Relaxed structures from a DFT study of a vacancy of N at the 180° domain wall on (21-30) in wurtzite GaN

They can include metastable forms and reference structures, such as a clean host or a free molecule. Learned potentials proposed many of the starting structures, and made any amorphous part.

The defect with the wall at one place (Ga108N107, charge +3), relaxed in r2SCAN+rVV10:
215
Lattice="10.3488 0 0 0 8.4054 0 -0.0001 2.9988 28.1843" pbc="T T T"
N 2.783 0.245 0.387
N 7.958 0.244 0.387
Ga 4.763 0.257 0.394
Ga 9.938 0.256 0.391
N 0.195 2.03 0.734
Ga 2.176 2.017 0.74
N 5.371 2.029 0.739
Ga 7.351 2.016 0.742
N 2.781 5.657 1.437
Ga 4.765 5.659 1.449
N 7.956 5.656 1.437
Ga 9.94 5.658 1.447
Ga 2.157 7.444 1.747
Ga 7.331 7.444 1.748
N 0.215 7.45 1.755
N 5.39 7.45 1.757
Ga 4.744 2.647 2.449
Ga 9.918 2.647 2.447
N 2.799 2.649 2.452
N 7.974 2.649 2.453
N 0.214 4.441 2.799
Ga 2.159 4.447 2.793
N 5.388 4.441 2.801
Ga 7.333 4.447 2.793
N 2.796 8.05 3.487
N 7.97 8.05 3.487
Ga 4.744 8.053 3.495
Ga 9.919 8.053 3.494
N 0.209 1.448 3.838
Ga 2.159 1.443 3.84
N 5.384 1.448 3.839
Ga 7.334 1.443 3.841
N 2.797 5.044 4.53
Ga 4.746 5.045 4.536
N 7.972 5.044 4.53
Ga 9.92 5.044 4.535
N 0.21 6.847 4.875
Ga 2.161 6.848 4.874
N 5.385 6.847 4.875
Ga 7.336 6.848 4.874
N 2.797 2.043 5.575
Ga 4.748 2.043 5.576
N 7.972 2.043 5.574
Ga 9.923 2.042 5.576
N 0.21 3.846 5.92
Ga 2.159 3.846 5.914
N 5.385 3.846 5.92
Ga 7.333 3.846 5.913
N 2.796 7.443 6.611
Ga 4.746 7.447 6.609
N 7.971 7.443 6.611
Ga 9.921 7.447 6.609
N 0.208 0.841 6.964
Ga 2.157 0.837 6.955
N 5.382 0.841 6.963
Ga 7.331 0.837 6.955
N 2.801 4.449 7.65
N 7.975 4.449 7.649
Ga 4.746 4.444 7.656
Ga 9.92 4.443 7.656
N 0.212 6.241 7.998
Ga 2.156 6.243 8
N 5.387 6.241 7.997
Ga 7.331 6.243 8
N 2.801 1.44 8.695
Ga 4.743 1.446 8.703
N 7.976 1.44 8.694
Ga 9.918 1.446 8.704
N 0.193 3.234 9.014
Ga 2.177 3.232 9.002
N 5.368 3.234 9.012
Ga 7.352 3.232 9.001
N 2.782 6.862 9.712
Ga 4.763 6.874 9.707
N 7.957 6.861 9.711
Ga 9.938 6.874 9.709
N 0.194 8.646 10.068
Ga 2.175 8.634 10.059
N 5.37 8.646 10.063
Ga 7.35 8.634 10.057
N 2.231 3.843 10.845
N 7.406 3.843 10.843
Ga 0.252 3.855 10.854
Ga 5.427 3.855 10.851
Ga 2.839 5.615 11.199
N 4.819 5.628 11.194
Ga 8.013 5.615 11.199
N 9.993 5.628 11.197
Ga 0.251 9.257 11.913
N 2.233 9.255 11.898
Ga 5.425 9.257 11.907
N 7.409 9.254 11.896
Ga 2.859 2.636 12.206
N 4.8 2.643 12.212
Ga 8.033 2.636 12.205
N 9.974 2.643 12.216
Ga 0.272 6.247 12.908
N 2.215 6.249 12.909
Ga 5.446 6.248 12.905
N 7.39 6.249 12.908
Ga 2.857 8.045 13.254
N 4.801 8.04 13.259
Ga 8.03 8.045 13.252
N 9.976 8.04 13.271
N 2.219 3.243 13.944
N 7.394 3.243 13.943
Ga 0.273 3.248 13.953
Ga 5.446 3.248 13.95
Ga 2.858 5.041 14.292
N 4.806 5.047 14.293
Ga 8.029 5.041 14.292
N 9.979 5.047 14.298
N 2.218 8.645 14.993
Ga 5.444 8.648 14.992
N 7.394 8.645 14.991
Ga 0.274 8.651 15
Ga 2.857 2.043 15.329
N 4.806 2.044 15.331
Ga 8.027 2.043 15.329
N 9.979 2.046 15.341
Ga 0.276 5.642 16.022
N 2.219 5.644 16.025
Ga 5.441 5.645 16.024
N 7.391 5.645 16.025
Ga 2.856 7.442 16.37
N 4.806 7.447 16.379
Ga 8.028 7.442 16.365
N 9.978 7.437 16.399
Ga 0.276 2.64 17.067
N 2.219 2.644 17.069
Ga 5.442 2.644 17.063
N 7.394 2.644 17.067
Ga 2.858 4.446 17.406
N 4.807 4.446 17.416
Ga 8.027 4.444 17.401
N 9.979 4.455 17.426
Ga 0.274 8.049 18.108
N 2.208 8.041 18.117
Ga 5.443 8.049 18.104
N 7.413 8.047 18.109
N 4.808 9.845 18.451
N 9.979 9.834 18.464
Ga 2.86 9.854 18.454
Ga 8.028 9.859 18.454
Ga 0.277 5.042 19.142
Ga 5.443 5.046 19.143
N 2.21 5.061 19.146
N 7.414 5.053 19.144
Ga 2.876 6.849 19.491
N 4.818 6.848 19.492
Ga 7.988 6.849 19.49
Ga 0.28 10.46 20.181
N 2.221 10.457 20.183
Ga 5.442 10.451 20.184
N 7.393 10.455 20.183
Ga 2.861 3.85 20.535
N 4.808 3.849 20.526
Ga 8.028 3.845 20.538
N 9.979 3.867 20.525
N 2.209 7.447 21.21
Ga 5.443 7.45 21.226
N 7.414 7.449 21.218
Ga 0.276 7.455 21.225
N 9.98 9.246 21.549
N 4.808 9.247 21.569
Ga 2.859 9.256 21.569
Ga 8.028 9.26 21.57
Ga 0.278 4.444 22.266
N 2.221 4.447 22.262
Ga 5.443 4.446 22.264
N 7.392 4.447 22.262
Ga 2.859 6.244 22.61
Ga 8.029 6.241 22.614
N 4.808 6.25 22.605
N 9.98 6.25 22.583
Ga 0.273 9.847 23.306
N 2.219 9.847 23.3
Ga 5.443 9.849 23.307
N 7.394 9.847 23.302
Ga 2.861 3.243 23.645
N 4.807 3.246 23.647
Ga 8.031 3.244 23.645
N 9.98 3.243 23.638
N 2.22 6.845 24.337
Ga 5.445 6.85 24.341
N 7.395 6.845 24.339
Ga 0.275 6.853 24.336
Ga 2.863 8.644 24.683
N 4.809 8.647 24.692
Ga 8.034 8.644 24.684
N 9.982 8.646 24.685
Ga 0.272 3.842 25.38
N 2.215 3.849 25.375
Ga 5.445 3.845 25.384
N 7.39 3.85 25.377
Ga 2.861 5.642 25.727
N 4.804 5.642 25.725
Ga 8.034 5.643 25.728
N 9.979 5.642 25.713
N 2.214 9.246 26.42
N 7.389 9.246 26.421
Ga 0.274 9.253 26.428
Ga 5.448 9.254 26.43
Ga 2.84 11.038 26.727
N 4.822 11.04 26.74
Ga 8.013 11.038 26.728
N 9.996 11.04 26.736
Ga 0.253 6.275 27.429
N 2.232 6.263 27.437
Ga 5.428 6.275 27.435
N 7.408 6.262 27.439
Ga 2.841 8.035 27.782
N 4.82 8.046 27.791
Ga 8.015 8.034 27.782
N 9.994 8.046 27.787

The defect with the wall at one place (Ga108N107, charge +3), relaxed in r2SCAN+rVV10:
215
Lattice="10.3488 0 0 0 8.4054 0 -0.0001 2.9988 28.1843" pbc="T T T"
N 2.783 0.242 0.393
N 7.958 0.242 0.394
Ga 4.762 0.254 0.401
Ga 9.937 0.254 0.403
N 0.196 2.027 0.747
Ga 2.176 2.014 0.748
N 5.37 2.027 0.743
Ga 7.35 2.014 0.749
N 2.78 5.654 1.445
N 7.956 5.654 1.448
Ga 4.764 5.657 1.457
Ga 9.938 5.656 1.462
N 0.215 7.448 1.766
Ga 2.156 7.441 1.754
N 5.389 7.448 1.762
Ga 7.33 7.441 1.755
N 2.799 2.649 2.457
Ga 4.743 2.647 2.454
N 7.974 2.648 2.458
Ga 9.917 2.647 2.458
N 0.213 4.439 2.821
Ga 2.159 4.444 2.802
N 5.388 4.44 2.809
Ga 7.333 4.444 2.803
N 2.795 8.048 3.493
N 7.97 8.048 3.494
Ga 4.743 8.053 3.5
Ga 9.917 8.053 3.502
N 0.21 1.446 3.848
Ga 2.16 1.441 3.841
N 5.384 1.446 3.842
Ga 7.331 1.44 3.841
N 2.796 5.044 4.54
Ga 4.745 5.048 4.541
N 7.972 5.044 4.543
Ga 9.916 5.051 4.549
Ga 2.162 6.848 4.879
N 5.384 6.848 4.881
Ga 7.332 6.848 4.879
N 0.21 6.851 4.891
N 2.798 2.044 5.575
Ga 4.748 2.044 5.573
N 7.97 2.044 5.575
Ga 9.914 2.041 5.572
N 0.211 3.836 5.949
Ga 2.162 3.841 5.914
N 5.384 3.846 5.928
Ga 7.333 3.842 5.92
N 2.796 7.449 6.617
Ga 4.748 7.448 6.613
N 7.971 7.449 6.619
Ga 9.914 7.445 6.617
Ga 2.162 0.843 6.951
N 5.383 0.845 6.966
Ga 7.332 0.845 6.956
N 0.211 0.855 6.976
N 2.776 4.446 7.659
Ga 4.746 4.448 7.654
N 7.982 4.441 7.666
Ga 9.915 4.45 7.656
N 0.211 6.234 8.013
N 5.382 6.244 8
Ga 2.162 6.258 8.003
Ga 7.33 6.253 8.003
Ga 4.747 1.445 8.692
Ga 9.914 1.443 8.693
N 2.776 1.452 8.693
N 7.981 1.461 8.695
Ga 2.199 3.248 9.04
N 5.372 3.247 9.041
Ga 7.315 3.248 9.04
N 2.797 6.854 9.733
Ga 4.748 6.85 9.733
N 7.969 6.856 9.732
Ga 9.91 6.859 9.731
Ga 2.162 8.65 10.087
N 0.211 8.671 10.075
N 5.382 8.654 10.075
Ga 7.329 8.654 10.084
N 2.775 3.848 10.768
Ga 4.747 3.849 10.775
N 7.981 3.846 10.759
Ga 9.916 3.852 10.77
N 0.21 5.644 11.098
N 5.382 5.646 11.118
Ga 2.161 5.659 11.119
Ga 7.331 5.654 11.118
Ga 9.912 9.249 11.815
N 2.798 9.251 11.811
Ga 4.747 9.25 11.813
N 7.969 9.251 11.811
N 0.21 2.649 12.132
Ga 2.16 2.64 12.164
N 5.382 2.649 12.154
Ga 7.331 2.643 12.158
N 7.97 6.246 12.849
N 2.795 6.246 12.851
Ga 4.747 6.248 12.856
Ga 9.916 6.245 12.855
N 0.209 8.047 13.187
Ga 2.159 8.048 13.194
Ga 7.328 8.048 13.194
N 5.382 8.05 13.196
N 2.794 3.244 13.888
Ga 4.745 3.249 13.89
N 7.97 3.244 13.886
Ga 9.914 3.252 13.884
N 0.207 5.045 14.234
Ga 2.155 5.043 14.233
N 5.38 5.046 14.241
Ga 7.326 5.042 14.233
Ga 4.744 8.649 14.933
Ga 9.917 8.647 14.929
N 2.799 8.654 14.926
N 7.974 8.654 14.925
N 0.21 2.041 15.262
Ga 2.155 2.042 15.277
N 5.385 2.041 15.274
Ga 7.328 2.041 15.277
N 2.8 5.645 15.97
N 7.975 5.645 15.969
Ga 4.741 5.653 15.98
Ga 9.915 5.652 15.977
N 0.193 7.439 16.285
Ga 2.176 7.437 16.277
N 5.367 7.439 16.289
Ga 7.349 7.437 16.277
N 2.781 2.661 16.988
Ga 4.761 2.674 16.984
N 7.957 2.662 16.986
Ga 9.936 2.674 16.978
N 0.195 4.445 17.336
Ga 2.174 4.434 17.331
N 5.369 4.446 17.34
Ga 7.348 4.434 17.331
N 2.23 8.047 18.12
N 7.405 8.048 18.12
Ga 0.251 8.059 18.125
Ga 5.426 8.06 18.127
Ga 2.838 9.819 18.475
N 4.818 9.833 18.472
Ga 8.013 9.82 18.474
N 9.994 9.833 18.468
Ga 0.249 5.056 19.18
N 2.232 5.054 19.171
Ga 5.424 5.057 19.182
N 7.407 5.055 19.171
Ga 2.858 6.842 19.481
N 4.799 6.848 19.49
Ga 8.032 6.842 19.481
N 9.974 6.848 19.488
Ga 0.27 10.45 20.181
N 2.214 10.452 20.186
Ga 5.445 10.451 20.183
N 7.389 10.453 20.186
Ga 2.855 3.845 20.527
N 4.8 3.839 20.534
Ga 8.03 3.845 20.527
N 9.975 3.839 20.533
N 2.218 7.448 21.221
N 7.393 7.448 21.221
Ga 0.27 7.451 21.228
Ga 5.444 7.451 21.229
Ga 2.855 9.247 21.574
Ga 8.03 9.247 21.574
N 4.805 9.251 21.573
N 9.979 9.251 21.572
Ga 0.268 4.443 22.269
N 2.217 4.442 22.264
Ga 5.443 4.443 22.27
N 7.391 4.442 22.264
Ga 2.853 6.246 22.607
N 4.804 6.245 22.609
Ga 8.027 6.246 22.607
N 9.978 6.245 22.609
Ga 0.266 9.846 23.309
N 2.217 9.847 23.308
Ga 5.44 9.846 23.309
N 7.391 9.847 23.308
Ga 2.856 3.244 23.647
Ga 8.03 3.244 23.647
N 4.804 3.244 23.653
N 9.978 3.244 23.653
Ga 0.268 6.845 24.343
N 2.218 6.841 24.344
Ga 5.442 6.845 24.343
N 7.392 6.841 24.345
Ga 2.857 8.641 24.688
N 4.806 8.644 24.697
Ga 8.032 8.641 24.689
N 9.981 8.644 24.698
Ga 0.269 3.841 25.39
N 2.213 3.847 25.383
Ga 5.443 3.842 25.39
N 7.388 3.847 25.384
Ga 2.858 5.641 25.733
N 4.802 5.639 25.73
Ga 8.033 5.642 25.734
N 9.977 5.639 25.731
Ga 0.271 9.249 26.438
N 2.212 9.243 26.428
Ga 5.446 9.25 26.436
N 7.388 9.243 26.429
Ga 2.837 11.035 26.735
N 4.821 11.037 26.745
Ga 8.012 11.036 26.736
N 9.996 11.037 26.747
Ga 0.251 6.272 27.443
N 2.231 6.26 27.445
Ga 5.426 6.272 27.441
N 7.407 6.26 27.445
Ga 2.839 8.032 27.791
N 4.819 8.044 27.797
Ga 8.014 8.032 27.793
N 9.995 8.044 27.802

The defect with the wall at one place (Ga108N107, charge +3), relaxed in r2SCAN+rVV10:
215
Lattice="10.3488 0 0 0 8.4054 0 -0.0001 2.9988 28.1843" pbc="T T T"
N 2.779 0.243 0.391
N 7.954 0.244 0.391
Ga 4.753 0.259 0.397
Ga 9.927 0.258 0.397
N 0.192 2.026 0.741
Ga 2.166 2.01 0.74
N 5.366 2.027 0.741
Ga 7.34 2.011 0.74
N 2.775 5.657 1.44
Ga 4.754 5.66 1.445
N 7.95 5.657 1.44
Ga 9.928 5.66 1.445
Ga 2.145 7.44 1.738
Ga 7.319 7.44 1.738
N 0.208 7.448 1.756
N 5.382 7.449 1.756
Ga 4.731 2.649 2.438
Ga 9.905 2.648 2.437
N 2.791 2.65 2.453
N 7.965 2.65 2.453
N 0.204 4.438 2.798
Ga 2.146 4.444 2.777
N 5.379 4.439 2.798
Ga 7.319 4.444 2.777
N 2.786 8.052 3.486
Ga 4.731 8.055 3.477
N 7.961 8.052 3.486
Ga 9.905 8.054 3.475
N 0.2 1.444 3.834
Ga 2.146 1.442 3.819
N 5.374 1.446 3.835
Ga 7.32 1.442 3.819
N 2.786 5.046 4.526
Ga 4.732 5.046 4.513
N 7.961 5.046 4.526
Ga 9.905 5.045 4.512
Ga 2.148 6.845 4.847
Ga 7.321 6.845 4.846
N 0.2 6.844 4.867
N 5.373 6.846 4.868
Ga 4.734 2.046 5.548
Ga 9.907 2.045 5.545
N 2.785 2.047 5.57
N 7.96 2.046 5.569
N 0.198 3.843 5.912
Ga 2.143 3.845 5.88
N 5.371 3.845 5.912
Ga 7.316 3.844 5.88
N 2.782 7.446 6.605
N 7.958 7.446 6.604
Ga 4.729 7.452 6.573
Ga 9.903 7.452 6.566
Ga 2.142 0.836 6.916
Ga 7.312 0.836 6.915
N 0.196 0.839 6.954
N 5.368 0.841 6.955
Ga 4.728 4.447 7.62
Ga 9.899 4.443 7.615
N 2.786 4.454 7.64
N 7.961 4.453 7.64
N 0.199 6.237 7.981
Ga 2.142 6.243 7.961
N 5.369 6.243 7.982
Ga 7.304 6.24 7.952
N 2.789 1.442 8.685
N 7.964 1.442 8.681
Ga 4.729 1.454 8.663
Ga 9.895 1.458 8.65
Ga 2.16 3.228 8.948
N 0.179 3.237 9.005
N 5.355 3.239 9.001
Ga 7.33 3.229 8.951
Ga 9.882 6.897 9.617
N 2.77 6.861 9.704
Ga 4.751 6.894 9.656
N 7.933 6.861 9.699
N 0.18 8.642 10.045
Ga 2.168 8.633 10.009
Ga 7.328 8.64 10.009
N 5.359 8.655 10.054
N 2.227 3.844 10.834
N 7.409 3.844 10.833
Ga 0.269 3.866 10.801
Ga 5.435 3.858 10.808
Ga 2.879 5.595 11.136
N 4.833 5.633 11.174
Ga 7.982 5.615 11.151
N 9.966 5.617 11.191
Ga 0.24 9.283 11.829
N 2.213 9.263 11.893
Ga 5.44 9.261 11.869
N 7.424 9.256 11.885
Ga 2.892 2.634 12.137
N 4.814 2.647 12.2
Ga 8.014 2.642 12.166
N 9.966 2.676 12.211
Ga 0.42 6.495 12.584
N 2.25 6.261 12.899
Ga 5.405 6.277 12.858
N 7.394 6.267 12.89
Ga 2.895 8.093 13.247
Ga 8.027 8.066 13.241
N 4.821 8.062 13.257
N 9.986 8.058 13.26
Ga 0.421 2.904 13.883
N 2.258 3.248 13.942
Ga 5.407 3.215 13.936
N 7.407 3.228 13.939
Ga 2.871 5.056 14.295
N 4.836 5.055 14.293
Ga 7.61 5.051 14.293
Ga 0.313 8.606 15.009
Ga 5.474 8.645 14.996
N 7.425 8.645 14.985
N 2.243 8.654 14.988
N 4.835 2.039 15.34
N 9.996 2.035 15.343
Ga 2.904 2.039 15.376
Ga 8.032 2.042 15.353
N 2.259 5.652 16.034
N 7.41 5.652 16.045
Ga 5.41 5.657 16.079
Ga 0.421 5.758 16.397
Ga 2.905 7.488 16.403
N 4.835 7.461 16.381
Ga 8.027 7.465 16.401
N 9.986 7.451 16.38
Ga 0.312 2.633 17.102
N 2.245 2.641 17.073
Ga 5.471 2.636 17.098
N 7.419 2.643 17.065
N 4.833 4.438 17.427
N 9.986 4.426 17.415
Ga 2.903 4.418 17.471
Ga 8.029 4.434 17.453
N 2.233 8.047 18.109
N 7.414 8.048 18.112
Ga 0.294 8.087 18.192
Ga 5.466 8.053 18.152
Ga 2.884 9.847 18.498
N 4.825 9.85 18.457
Ga 8.039 9.85 18.491
N 9.99 9.864 18.456
N 2.228 5.046 19.148
Ga 0.29 5.043 19.243
Ga 5.463 5.049 19.194
N 7.411 5.046 19.15
Ga 2.878 6.846 19.531
N 4.82 6.846 19.496
Ga 8.04 6.847 19.53
N 9.993 6.844 19.494
Ga 0.285 10.449 20.234
N 2.228 10.449 20.192
Ga 5.456 10.449 20.225
N 7.402 10.449 20.191
N 4.815 3.843 20.537
N 9.981 3.835 20.547
Ga 2.873 3.839 20.573
Ga 8.032 3.84 20.57
N 2.225 7.447 21.229
N 7.401 7.447 21.23
Ga 0.281 7.449 21.272
Ga 5.453 7.448 21.262
Ga 2.867 9.245 21.607
N 4.812 9.246 21.576
Ga 8.037 9.245 21.605
N 9.985 9.244 21.576
Ga 0.277 4.444 22.311
N 2.222 4.446 22.269
Ga 5.449 4.445 22.299
N 7.396 4.446 22.271
Ga 2.864 6.244 22.64
N 4.81 6.243 22.615
Ga 8.035 6.244 22.64
N 9.983 6.241 22.616
Ga 0.273 9.847 23.338
N 2.22 9.848 23.311
Ga 5.447 9.848 23.335
N 7.395 9.848 23.311
Ga 2.864 3.241 23.672
N 4.808 3.242 23.654
Ga 8.035 3.241 23.672
N 9.981 3.24 23.656
N 2.22 6.843 24.348
N 7.394 6.844 24.348
Ga 0.274 6.847 24.368
Ga 5.448 6.848 24.365
Ga 2.863 8.64 24.706
N 4.807 8.643 24.695
Ga 8.036 8.64 24.706
N 9.981 8.642 24.695
Ga 0.274 3.844 25.408
N 2.214 3.85 25.383
Ga 5.448 3.844 25.405
N 7.389 3.85 25.383
Ga 2.863 5.64 25.747
N 4.803 5.638 25.729
Ga 8.037 5.64 25.747
N 9.977 5.637 25.729
N 2.211 9.245 26.424
N 7.385 9.245 26.425
Ga 0.274 9.253 26.446
Ga 5.448 9.254 26.445
Ga 2.84 11.033 26.739
N 4.817 11.037 26.741
Ga 8.013 11.033 26.739
N 9.991 11.036 26.741
Ga 0.252 6.277 27.445
N 2.227 6.261 27.442
Ga 5.426 6.278 27.444
N 7.401 6.262 27.442
Ga 2.84 8.03 27.787
N 4.814 8.045 27.79
Ga 8.014 8.03 27.787
N 9.988 8.045 27.79

The defect with the wall at one place (Ga108N107, charge +3), relaxed in r2SCAN+rVV10:
215
Lattice="10.3488 0 0 0 8.4054 0 -0.0001 2.9988 28.1843" pbc="T T T"
N 2.784 0.244 0.389
N 7.959 0.244 0.388
Ga 4.761 0.257 0.398
Ga 9.936 0.257 0.398
N 0.197 2.029 0.739
Ga 2.176 2.016 0.743
N 5.372 2.029 0.739
Ga 7.35 2.016 0.743
N 2.783 5.656 1.44
N 7.957 5.656 1.44
Ga 4.764 5.659 1.454
Ga 9.939 5.659 1.454
Ga 7.331 7.442 1.75
N 0.216 7.45 1.758
Ga 2.156 7.442 1.751
N 5.391 7.45 1.758
N 2.802 2.648 2.453
Ga 4.744 2.648 2.454
N 7.976 2.648 2.452
Ga 9.919 2.648 2.454
N 0.216 4.44 2.803
Ga 2.159 4.444 2.798
N 5.39 4.441 2.802
Ga 7.334 4.444 2.796
N 2.798 8.048 3.49
N 7.973 8.048 3.488
Ga 4.745 8.052 3.501
Ga 9.92 8.051 3.502
N 0.212 1.446 3.837
Ga 2.16 1.44 3.841
N 5.386 1.446 3.836
Ga 7.334 1.44 3.839
N 2.799 5.043 4.532
Ga 4.746 5.045 4.541
N 7.974 5.043 4.531
Ga 9.921 5.045 4.542
N 0.212 6.846 4.881
Ga 2.162 6.844 4.879
N 5.386 6.846 4.878
Ga 7.336 6.844 4.875
N 2.799 2.042 5.571
Ga 4.747 2.042 5.575
N 7.974 2.042 5.569
Ga 9.923 2.041 5.576
N 0.212 3.842 5.921
Ga 2.16 3.842 5.92
N 5.386 3.843 5.919
Ga 7.334 3.841 5.917
N 2.797 7.443 6.617
Ga 4.747 7.445 6.618
N 7.973 7.443 6.612
Ga 9.923 7.443 6.622
N 0.21 0.841 6.96
Ga 2.157 0.839 6.954
N 5.384 0.842 6.957
Ga 7.331 0.838 6.95
N 2.796 4.44 7.654
Ga 4.743 4.444 7.652
N 7.97 4.439 7.651
Ga 9.918 4.444 7.652
N 0.207 6.241 8.015
Ga 2.155 6.237 7.999
N 5.38 6.243 8.004
Ga 7.327 6.238 7.989
N 2.798 1.444 8.69
Ga 4.741 1.441 8.694
N 7.973 1.443 8.686
Ga 9.916 1.438 8.695
N 0.212 3.235 9.037
Ga 2.155 3.238 9.04
N 5.383 3.237 9.038
Ga 7.324 3.234 9.032
N 2.794 6.838 9.746
Ga 4.736 6.85 9.743
N 7.973 6.842 9.729
Ga 9.908 6.852 9.75
Ga 2.174 8.633 10.04
Ga 7.342 8.631 10.033
N 0.191 8.637 10.058
N 5.364 8.636 10.05
Ga 4.76 3.876 10.745
N 7.959 3.852 10.744
Ga 9.93 3.868 10.736
N 2.781 3.862 10.753
N 0.178 5.636 11.131
Ga 2.159 5.627 11.104
N 5.377 5.645 11.104
Ga 7.348 5.624 11.076
Ga 0.262 9.246 11.893
N 2.232 9.245 11.891
N 7.406 9.244 11.882
Ga 5.426 9.259 11.886
Ga 2.845 2.611 12.231
N 4.823 2.628 12.239
Ga 8.012 2.607 12.223
N 9.992 2.628 12.244
Ga 5.432 6.257 12.936
N 7.442 6.252 12.925
Ga 0.234 6.226 12.979
N 2.209 6.246 12.958
Ga 2.861 8.04 13.247
Ga 8.038 8.052 13.242
N 4.804 8.041 13.251
N 9.977 8.03 13.269
Ga 0.291 3.228 13.929
Ga 5.456 3.249 13.94
N 7.421 3.26 13.945
N 2.213 3.266 13.95
Ga 2.883 5.049 14.29
N 4.821 5.043 14.294
Ga 8.011 5.052 14.276
Ga 0.288 8.666 14.984
N 2.228 8.66 14.983
Ga 5.449 8.656 14.986
N 7.398 8.658 14.978
Ga 2.869 2.049 15.341
Ga 8.032 2.046 15.341
N 4.815 2.053 15.327
N 9.984 2.075 15.328
N 2.219 5.647 16.017
Ga 5.456 5.65 16.028
N 7.429 5.647 16.011
Ga 0.297 5.675 16.068
N 4.815 7.447 16.366
Ga 2.866 7.46 16.369
Ga 8.03 7.463 16.367
N 9.983 7.456 16.352
Ga 0.283 2.649 17.07
N 2.225 2.65 17.065
Ga 5.447 2.648 17.069
N 7.396 2.649 17.063
Ga 2.866 4.444 17.417
Ga 8.031 4.444 17.415
N 4.814 4.453 17.406
N 9.982 4.454 17.387
N 2.221 8.049 18.099
N 7.395 8.049 18.098
Ga 0.277 8.056 18.113
Ga 5.446 8.052 18.108
N 4.807 9.852 18.449
N 9.98 9.854 18.442
Ga 2.861 9.85 18.455
Ga 8.029 9.851 18.453
N 2.218 5.05 19.139
Ga 0.274 5.056 19.149
Ga 5.444 5.052 19.148
N 7.393 5.05 19.138
Ga 2.859 6.85 19.491
N 4.805 6.851 19.49
Ga 8.029 6.851 19.49
N 9.978 6.852 19.484
Ga 0.268 10.452 20.184
N 2.215 10.451 20.183
Ga 5.442 10.453 20.187
N 7.39 10.451 20.182
Ga 2.855 3.846 20.528
N 4.802 3.849 20.527
Ga 8.026 3.847 20.527
N 9.976 3.849 20.518
N 2.213 7.45 21.221
Ga 0.266 7.453 21.224
Ga 5.44 7.452 21.225
N 7.388 7.45 21.221
Ga 2.853 9.25 21.569
N 4.8 9.252 21.572
Ga 8.026 9.25 21.569
N 9.975 9.252 21.569
Ga 0.264 4.449 22.259
N 2.212 4.448 22.259
Ga 5.439 4.449 22.262
N 7.387 4.448 22.259
Ga 2.852 6.248 22.605
N 4.8 6.249 22.61
Ga 8.026 6.248 22.605
N 9.974 6.248 22.607
Ga 0.263 9.852 23.304
N 2.212 9.85 23.305
Ga 5.437 9.852 23.306
N 7.386 9.85 23.305
Ga 2.852 3.246 23.64
N 4.799 3.248 23.649
Ga 8.027 3.246 23.639
N 9.974 3.249 23.646
N 2.213 6.845 24.343
N 7.387 6.846 24.343
Ga 0.265 6.851 24.337
Ga 5.439 6.851 24.339
Ga 2.854 8.644 24.681
N 4.801 8.648 24.694
Ga 8.029 8.644 24.681
N 9.976 8.648 24.692
Ga 0.265 3.848 25.381
Ga 5.44 3.848 25.383
N 2.209 3.851 25.378
N 7.383 3.852 25.378
Ga 2.855 5.644 25.726
N 4.798 5.643 25.727
Ga 8.03 5.644 25.726
N 9.972 5.643 25.726
N 2.208 9.247 26.424
N 7.383 9.247 26.424
Ga 0.269 9.255 26.43
Ga 5.443 9.255 26.431
Ga 2.835 11.039 26.727
N 4.816 11.041 26.741
Ga 8.01 11.038 26.726
N 9.991 11.041 26.739
Ga 0.249 6.276 27.436
N 2.228 6.263 27.441
Ga 5.424 6.276 27.437
N 7.402 6.263 27.441
Ga 2.838 8.035 27.783
N 4.815 8.047 27.792
Ga 8.013 8.035 27.782
N 9.99 8.047 27.792
